Relaxed structures: Pnma Co2Si(001) on Pnma Ba3GeO(010)

6 cells of Co2Si(001) on 2 of Ba3GeO(010), with [010] along [100]; the film is strained by +4.3% and +3.6% in the plane and −2.5% along its normal. The learned potential PET-MAD placed the film on the substrate, for up to three pairs of terminations. DFT then relaxed up to 6 Å on each side of the interface, with the rest of the substrate held and the rest of the film rigid, and the same atoms of each slab alone.

The interface (60 Ba, 96 Co, 20 Ge, 20 O and 48 Si atoms), relaxed in r2SCAN+rVV10:
244
Lattice="0 7.5859 0 -15.0149 0 0 0 0 53.76" pbc="T T F"
O -10.87 3.684 6.82
O -3.362 3.684 6.82
Ba -9.816 1.669 6.882
Ba -2.309 1.669 6.882
Ba -9.321 5.381 6.989
Ba -1.814 5.381 6.989
Ba -12.105 3.92 8.96
Ba -4.598 3.92 8.96
Ba -14.351 0.147 9.14
Ba -6.844 0.147 9.14
Ge -7.807 3.423 9.118
Ge -0.3 3.423 9.118
Ge -11.153 7.307 9.216
Ge -3.646 7.307 9.216
Ba -9.172 5.399 11.347
Ba -1.664 5.399 11.347
Ba -9.681 1.646 11.372
Ba -2.174 1.646 11.372
O -14.958 7.572 11.702
O -7.45 7.572 11.702
O -11.331 3.782 11.796
O -3.824 3.782 11.796
Ba -13.404 2.164 12.192
Ba -5.897 2.164 12.192
Ba -12.872 5.957 12.192
Ba -5.364 5.957 12.192
Ge -11.332 0.236 14.465
Ge -3.825 0.236 14.465
Ba -10.719 3.687 14.465
Ba -3.212 3.687 14.465
Ge -14.944 4.029 14.465
Ge -7.436 4.029 14.465
Ba -8.049 7.48 14.465
Ba -0.542 7.48 14.465
Ba -13.404 2.164 16.737
Ba -5.897 2.164 16.737
Ba -12.872 5.957 16.737
Ba -5.364 5.957 16.737
O -7.507 0 17.14
O 0 0 17.14
O -11.261 3.793 17.14
O -3.754 3.793 17.14
Ba -9.651 1.629 17.543
Ba -2.143 1.629 17.543
Ba -9.118 5.422 17.543
Ba -1.61 5.422 17.543
Ba -14.473 0.106 19.815
Ba -6.965 0.106 19.815
Ge -7.579 3.557 19.815
Ge -0.071 3.557 19.815
Ba -11.803 3.899 19.815
Ba -4.296 3.899 19.815
Ge -11.19 7.35 19.815
Ge -3.682 7.35 19.815
Ba -9.651 1.629 22.088
Ba -2.143 1.629 22.088
Ba -9.118 5.422 22.088
Ba -1.61 5.422 22.088
O -7.507 0 22.49
O 0 0 22.49
O -11.261 3.793 22.49
O -3.754 3.793 22.49
Ba -13.404 2.164 22.893
Ba -5.897 2.164 22.893
Ba -12.872 5.957 22.893
Ba -5.364 5.957 22.893
Ge -11.332 0.236 25.166
Ge -3.825 0.236 25.166
Ba -10.719 3.687 25.166
Ba -3.212 3.687 25.166
Ge -14.944 4.029 25.166
Ge -7.436 4.029 25.166
Ba -8.049 7.48 25.166
Ba -0.542 7.48 25.166
Ba -13.404 2.164 27.438
Ba -5.897 2.164 27.438
Ba -12.872 5.957 27.438
Ba -5.364 5.957 27.438
O -7.563 0.014 27.538
O -11.231 3.819 27.537
O -3.789 3.876 27.805
O -15.006 0.099 27.895
Ba -9.618 1.685 28.223
Ba -2.124 1.823 28.205
Ba -1.632 5.599 28.223
Ba -9.209 5.502 28.277
Ge -7.616 3.344 30.202
Ge -11.361 7.197 30.187
Ge -3.673 7.473 30.285
Ge -0.225 3.707 30.422
Ba -4.555 4.171 30.447
Ba -14.444 0.362 30.579
Ba -5.997 1.3 32.227
Ba -10.076 1.629 32.324
Ba -12.726 4.983 32.31
Ba -8.561 5.435 32.429
Ba -2.166 1.863 32.631
Ba -2.307 5.472 32.689
O -4.313 3.416 32.97
O -10.576 3.86 33.496
Si -4.713 3.528 34.62
Co -7.253 3.526 34.742
Co -12.366 7.375 34.662
Co -12.15 3.381 34.771
Si -14.699 7.333 34.772
Co -7.15 7.318 34.766
Co -2.222 7.339 34.775
Si -14.497 3.48 34.855
Si -9.554 3.576 34.873
Si -9.587 7.306 34.944
Si -4.608 7.292 34.855
Co -1.808 3.546 34.957
Co -5.975 1.668 35.497
Co -5.993 5.382 35.459
Co -11.025 1.481 35.584
Co -0.94 1.547 35.613
Co -0.947 5.529 35.617
Co -11.066 5.562 35.616
Co -8.585 1.644 35.904
Co -3.56 1.671 35.889
Co -13.586 5.442 35.9
Co -8.583 5.417 35.95
Co -3.566 5.386 35.895
Co -13.575 1.636 35.965
Si -12.387 7.323 36.844
Si -7.386 3.53 36.874
Si -2.546 3.527 36.946
Si -12.495 3.557 36.883
Si -7.469 7.331 36.895
Si -2.434 7.32 36.907
Co -10.152 3.531 37.001
Co -5.026 3.535 37.002
Co -0.112 3.536 37.03
Co -5.094 7.322 37.042
Co -15.003 7.325 37.067
Co -10.007 7.291 37.132
Co -11.763 1.641 37.924
Co -6.753 1.636 37.908
Co -1.765 1.635 37.923
Co -11.78 5.432 37.931
Co -6.747 5.429 37.902
Co -1.758 5.425 37.922
Si -4.44 1.632 38.121
Si -9.448 1.66 38.132
Si -14.453 5.416 38.143
Si -4.44 5.431 38.129
Si -14.469 1.651 38.154
Si -9.458 5.379 38.16
Co -8.279 3.525 38.943
Co -13.3 3.53 38.963
Co -3.295 3.531 39.004
Co -13.264 7.329 38.955
Co -8.271 7.324 38.987
Co -3.279 7.325 38.968
Co -10.775 3.529 39.41
Co -5.774 3.532 39.398
Co -0.772 3.53 39.422
Co -10.773 7.33 39.431
Co -5.769 7.325 39.413
Co -0.759 7.325 39.408
Si -11.981 1.632 40.176
Si -6.976 1.632 40.176
Si -1.971 1.632 40.176
Si -11.981 5.425 40.176
Si -6.976 5.425 40.176
Si -1.971 5.425 40.176
Co -14.297 1.638 40.412
Co -9.292 1.638 40.412
Co -4.287 1.638 40.412
Co -14.297 5.431 40.412
Co -9.292 5.431 40.412
Co -4.287 5.431 40.412
Co -12.586 3.525 41.323
Co -7.581 3.525 41.323
Co -2.576 3.525 41.323
Co -12.586 7.318 41.323
Co -7.581 7.318 41.323
Co -2.576 7.318 41.323
Si -14.9 3.531 41.559
Si -9.895 3.531 41.559
Si -4.89 3.531 41.559
Si -14.9 7.324 41.559
Si -9.895 7.324 41.559
Si -4.89 7.324 41.559
Co -11.089 1.634 42.307
Co -6.084 1.634 42.307
Co -1.08 1.634 42.307
Co -11.089 5.427 42.307
Co -6.084 5.427 42.307
Co -1.08 5.427 42.307
Co -13.592 1.634 42.77
Co -8.588 1.634 42.77
Co -3.583 1.634 42.77
Co -13.592 5.427 42.77
Co -8.588 5.427 42.77
Co -3.583 5.427 42.77
Si -12.449 3.531 43.587
Si -7.444 3.531 43.587
Si -2.439 3.531 43.587
Si -12.449 7.324 43.587
Si -7.444 7.324 43.587
Si -2.439 7.324 43.587
Co -10.121 3.531 43.822
Co -5.116 3.531 43.822
Co -0.111 3.531 43.822
Co -10.121 7.324 43.822
Co -5.116 7.324 43.822
Co -0.111 7.324 43.822
Co -11.804 1.634 44.647
Co -6.799 1.634 44.647
Co -1.794 1.634 44.647
Co -11.804 5.427 44.647
Co -6.799 5.427 44.647
Co -1.794 5.427 44.647
Si -14.442 1.636 44.857
Si -9.437 1.636 44.857
Si -4.432 1.636 44.857
Si -14.442 5.429 44.857
Si -9.437 5.429 44.857
Si -4.432 5.429 44.857
Co -13.275 3.531 45.783
Co -8.27 3.531 45.783
Co -3.265 3.531 45.783
Co -13.275 7.324 45.783
Co -8.27 7.324 45.783
Co -3.265 7.324 45.783
Co -10.841 3.531 46.167
Co -5.836 3.531 46.167
Co -0.831 3.531 46.167
Co -10.841 7.324 46.167
Co -5.836 7.324 46.167
Co -0.831 7.324 46.167
Si -12.198 1.635 46.865
Si -7.193 1.635 46.865
Si -2.188 1.635 46.865
Si -12.198 5.428 46.865
Si -7.193 5.428 46.865
Si -2.188 5.428 46.865
Co -14.587 1.63 46.983
Co -9.582 1.63 46.983
Co -4.577 1.63 46.983
Co -14.587 5.423 46.983
Co -9.582 5.423 46.983
Co -4.577 5.423 46.983

The strained slab of Pnma Co2Si(001) alone (96 Co and 48 Si atoms), relaxed in r2SCAN+rVV10:
144
Lattice="0 7.5859 0 -15.0149 0 0 0 0 25.6" pbc="T T F"
Co -12.44 3.54 6.655
Co -7.436 3.54 6.651
Co -2.43 3.54 6.652
Co -12.434 7.333 6.657
Co -7.437 7.333 6.651
Co -2.432 7.333 6.651
Si -14.851 3.54 6.797
Si -9.844 3.54 6.799
Si -4.841 3.54 6.798
Si -14.847 7.333 6.798
Si -9.844 7.333 6.798
Si -4.842 7.333 6.798
Co -11.127 1.644 7.522
Co -6.121 1.643 7.523
Co -1.116 1.642 7.522
Co -11.127 5.435 7.522
Co -6.121 5.436 7.523
Co -1.116 5.438 7.522
Co -13.705 1.644 7.859
Co -8.699 1.643 7.859
Co -3.693 1.643 7.86
Co -13.705 5.436 7.859
Co -8.699 5.437 7.859
Co -3.693 5.436 7.86
Si -12.485 3.54 8.793
Si -7.481 3.54 8.79
Si -2.474 3.54 8.791
Si -12.489 7.333 8.794
Si -7.48 7.333 8.79
Si -2.473 7.333 8.791
Co -10.124 3.539 9.036
Co -5.121 3.539 9.036
Co -0.115 3.539 9.036
Co -10.128 7.332 9.035
Co -5.121 7.332 9.036
Co -0.113 7.332 9.037
Co -11.823 1.643 9.865
Co -6.819 1.643 9.865
Co -1.813 1.643 9.866
Co -11.823 5.436 9.865
Co -6.819 5.436 9.865
Co -1.813 5.436 9.866
Si -14.492 1.643 10.093
Si -9.487 1.642 10.093
Si -4.483 1.643 10.093
Si -14.492 5.435 10.093
Si -9.487 5.436 10.093
Si -4.483 5.436 10.093
Co -13.313 3.54 10.914
Co -8.308 3.54 10.913
Co -3.303 3.54 10.913
Co -13.313 7.333 10.916
Co -8.308 7.333 10.913
Co -3.303 7.333 10.913
Co -10.817 3.54 11.373
Co -5.811 3.54 11.373
Co -0.807 3.54 11.372
Co -10.817 7.333 11.373
Co -5.811 7.333 11.373
Co -0.807 7.333 11.373
Si -12.026 1.64 12.129
Si -7.021 1.64 12.129
Si -2.016 1.64 12.129
Si -12.026 5.433 12.129
Si -7.021 5.433 12.129
Si -2.016 5.433 12.129
Co -14.343 1.646 12.365
Co -9.338 1.646 12.365
Co -4.333 1.646 12.365
Co -14.343 5.439 12.365
Co -9.338 5.439 12.365
Co -4.333 5.439 12.365
Co -12.632 3.533 13.276
Co -7.627 3.533 13.276
Co -2.622 3.533 13.276
Co -12.632 7.326 13.276
Co -7.627 7.326 13.276
Co -2.622 7.326 13.276
Si -14.946 3.539 13.511
Si -9.941 3.539 13.511
Si -4.936 3.539 13.511
Si -14.946 7.332 13.511
Si -9.941 7.332 13.511
Si -4.936 7.332 13.511
Co -11.135 1.642 14.26
Co -6.13 1.642 14.26
Co -1.125 1.642 14.26
Co -11.135 5.435 14.26
Co -6.13 5.435 14.26
Co -1.125 5.435 14.26
Co -13.638 1.642 14.723
Co -8.633 1.642 14.723
Co -3.628 1.642 14.723
Co -13.638 5.435 14.723
Co -8.633 5.435 14.723
Co -3.628 5.435 14.723
Si -12.495 3.539 15.539
Si -7.49 3.539 15.539
Si -2.485 3.539 15.539
Si -12.495 7.332 15.539
Si -7.49 7.332 15.539
Si -2.485 7.332 15.539
Co -10.167 3.539 15.775
Co -5.162 3.539 15.775
Co -0.157 3.539 15.775
Co -10.167 7.332 15.775
Co -5.162 7.332 15.775
Co -0.157 7.332 15.775
Co -11.85 1.642 16.6
Co -6.845 1.642 16.6
Co -1.84 1.642 16.6
Co -11.85 5.435 16.6
Co -6.845 5.435 16.6
Co -1.84 5.435 16.6
Si -14.487 1.644 16.81
Si -9.482 1.644 16.81
Si -4.478 1.644 16.81
Si -14.487 5.436 16.81
Si -9.482 5.436 16.81
Si -4.478 5.436 16.81
Co -13.32 3.539 17.736
Co -8.316 3.539 17.736
Co -3.311 3.539 17.736
Co -13.32 7.332 17.736
Co -8.316 7.332 17.736
Co -3.311 7.332 17.736
Co -10.887 3.539 18.12
Co -5.882 3.539 18.12
Co -0.877 3.539 18.12
Co -10.887 7.332 18.12
Co -5.882 7.332 18.12
Co -0.877 7.332 18.12
Si -12.244 1.643 18.817
Si -7.239 1.643 18.817
Si -2.234 1.643 18.817
Si -12.244 5.436 18.817
Si -7.239 5.436 18.817
Si -2.234 5.436 18.817
Co -14.633 1.638 18.935
Co -9.628 1.638 18.935
Co -4.623 1.638 18.935
Co -14.633 5.431 18.935
Co -9.628 5.431 18.935
Co -4.623 5.431 18.935
